Relaxed surfaces of Sb3Se4 (C2/m)

Miller indices refer to the conventional cell with roughly a = 7.6 Å, b = 4.1 Å, c = 13.7 Å, beta = 102.4°. A slab's termination, or an adsorbate's site, needn't be the most stable one. Unless it was free, the lattice is the bulk crystal's, which may come from another functional.

A (001) slab (Sb3Se4), relaxed in r2SCAN+D4:
7
Lattice="3.9558 0 0 1.9779 3.8434 0 0 0 24.2747" pbc="T T F"
Se 1.978 1.159 7.133
Sb 3.956 2.195 8.583
Se 3.956 0.04 10.486
Sb 1.978 1.288 12.137
Se 3.956 2.536 13.788
Sb 3.956 0.382 15.692
Se 1.978 1.417 17.142
